Relaxed crystal structures

YBi15O24 (Pm), relaxed in r2SCAN+rVV10:
{"group": "Pm", "cell": {"a": 7.767, "b": 7.618, "c": 11.148, "beta": 90.99}, "sites": [["Y", "1a", 0, 0, -0.0068], ["Bi", "1a", 0.0338, 0, 0.5003], ["Bi", "1a", 0.5267, 0, 0.0112], ["Bi", "1a", 0.5465, 0, 0.5032], ["Bi", "1b", 0.0465, 0.5, 0.5131], ["Bi", "1b", 0.054, 0.5, 0.0204], ["Bi", "1b", 0.5359, 0.5, 0.5199], ["Bi", "1b", 0.5374, 0.5, 0.0201], ["Bi", "2c", 0.2714, 0.2488, 0.2642], ["Bi", "2c", 0.2915, 0.2509, 0.7663], ["Bi", "2c", 0.7776, 0.2464, 0.252], ["Bi", "2c", 0.7881, 0.2485, 0.7546], ["O", "1a", 0.7686, 0, 0.0903], ["O", "1a", 0.7869, 0, 0.3353], ["O", "1a", 0.7933, 0, 0.5853], ["O", "1a", 0.7898, 0, 0.8345], ["O", "1b", 0.2727, 0.5, 0.1867], ["O", "1b", 0.2917, 0.5, 0.4368], ["O", "1b", 0.2901, 0.5, 0.688], ["O", "1b", 0.2935, 0.5, 0.9359], ["O", "2c", 0.0021, 0.2773, 0.885], ["O", "2c", 0.0974, 0.2039, 0.6295], ["O", "2c", 0.0971, 0.2017, 0.1208], ["O", "2c", 0.485, 0.2052, 0.1401], ["O", "2c", 0.4975, 0.1998, 0.6399], ["O", "2c", 0.5989, 0.2967, 0.3918], ["O", "2c", 0.5986, 0.2995, 0.8898], ["O", "2c", 0.9954, 0.3002, 0.3761]]}

CaNb4O8 (Cm), relaxed in r2SCAN+rVV10:
{"group": "Cm", "cell": {"a": 9.64, "b": 10.29, "c": 9.634, "beta": 95.17}, "sites": [["Ca", "2a", 0, 0, 0], ["Ca", "2a", 0.2532, 0, 0.2487], ["Ca", "2a", 0.5297, 0, 0.5257], ["Nb", "2a", 0.0267, 0, 0.5266], ["Nb", "2a", 0.2283, 0, 0.7267], ["Nb", "2a", 0.53, 0, 0.0247], ["Nb", "2a", 0.7297, 0, 0.2263], ["Nb", "4b", 0.0135, 0.2164, 0.7411], ["Nb", "4b", 0.0172, 0.2816, 0.2418], ["Nb", "4b", 0.242, 0.2822, 0.0092], ["Nb", "4b", 0.2458, 0.2172, 0.5165], ["O", "4b", 0.0819, 0.3605, 0.8945], ["O", "4b", 0.0929, 0.1327, 0.3896], ["O", "4b", 0.1289, 0.1675, 0.1268], ["O", "4b", 0.1322, 0.3239, 0.6293], ["O", "4b", 0.1678, 0.1312, 0.866], ["O", "4b", 0.1727, 0.3654, 0.3651], ["O", "4b", 0.3668, 0.366, 0.1665], ["O", "4b", 0.3693, 0.1319, 0.6695], ["O", "4b", 0.3799, 0.3333, 0.8801], ["O", "4b", 0.3849, 0.1558, 0.3797], ["O", "4b", 0.3918, 0.1323, 0.0899], ["O", "4b", 0.3977, 0.3599, 0.579]]}

CsY3O5 (Pnma), relaxed in r2SCAN+rVV10:
{"group": "Pnma", "cell": {"a": 10.384, "b": 3.48, "c": 17.318}, "sites": [["Cs", "4c", 0.0376, 0.25, 0.1251], ["Y", "4c", 0.0979, 0.25, 0.6616], ["Y", "4c", 0.1951, 0.25, 0.3162], ["Y", "4c", 0.3479, 0.25, 0.9878], ["O", "4c", 0.0252, 0.25, 0.42], ["O", "4c", 0.22, 0.25, 0.5535], ["O", "4c", 0.2232, 0.25, 0.8875], ["O", "4c", 0.3202, 0.25, 0.2163], ["O", "4c", 0.4207, 0.25, 0.7715]]}

K2HgO2 (I4/mmm), relaxed in r2SCAN+rVV10:
{"group": "I4/mmm", "cell": {"a": 3.853, "c": 13.915}, "sites": [["K", "4e", 0, 0, 0.33], ["Hg", "2a", 0, 0, 0], ["O", "4e", 0, 0, 0.1413]]}

K2HgO2 (I4/mmm), relaxed in r2SCAN:
{"group": "I4/mmm", "cell": {"a": 3.899, "c": 13.957}, "sites": [["K", "4e", 0, 0, 0.3301], ["Hg", "2a", 0, 0, 0], ["O", "4e", 0, 0, 0.141]]}

La3Si2O (C2/c), relaxed in r2SCAN+rVV10:
{"group": "C2/c", "cell": {"a": 12.227, "b": 6.248, "c": 7.992, "beta": 101.9}, "sites": [["La", "4e", 0, 0.0941, 0.25], ["La", "8f", 0.1445, 0.3902, 0.647], ["Si", "8f", 0.1758, 0.1297, 0.0194], ["O", "4e", 0, 0.4536, 0.25]]}

La3Si2O (Cmmm), relaxed in r2SCAN+rVV10:
{"group": "Cmmm", "cell": {"a": 3.909, "b": 16.351, "c": 4.327}, "sites": [["O", "2a", 0, 0, 0], ["La", "2c", 0.5, 0, 0.5], ["La", "4i", 0, 0.146, 0], ["Si", "4j", 0, 0.2961, 0.5]]}

La3Si2O (P-1), relaxed in r2SCAN+rVV10:
{"group": "P-1", "cell": {"a": 6.664, "b": 6.926, "c": 8.116, "alpha": 98.24, "beta": 101.3, "gamma": 55.6}, "sites": [["La", "2i", 0.8926, 0.1067, 0.2437], ["La", "2i", 0.7393, 0.5323, 0.6335], ["La", "2i", 0.4601, 0.2323, 0.8299], ["Si", "2i", 0.024, 0.3129, 0.0054], ["Si", "2i", 0.7019, 0.956, 0.487], ["O", "2i", 0.6002, 0.477, 0.3323]]}
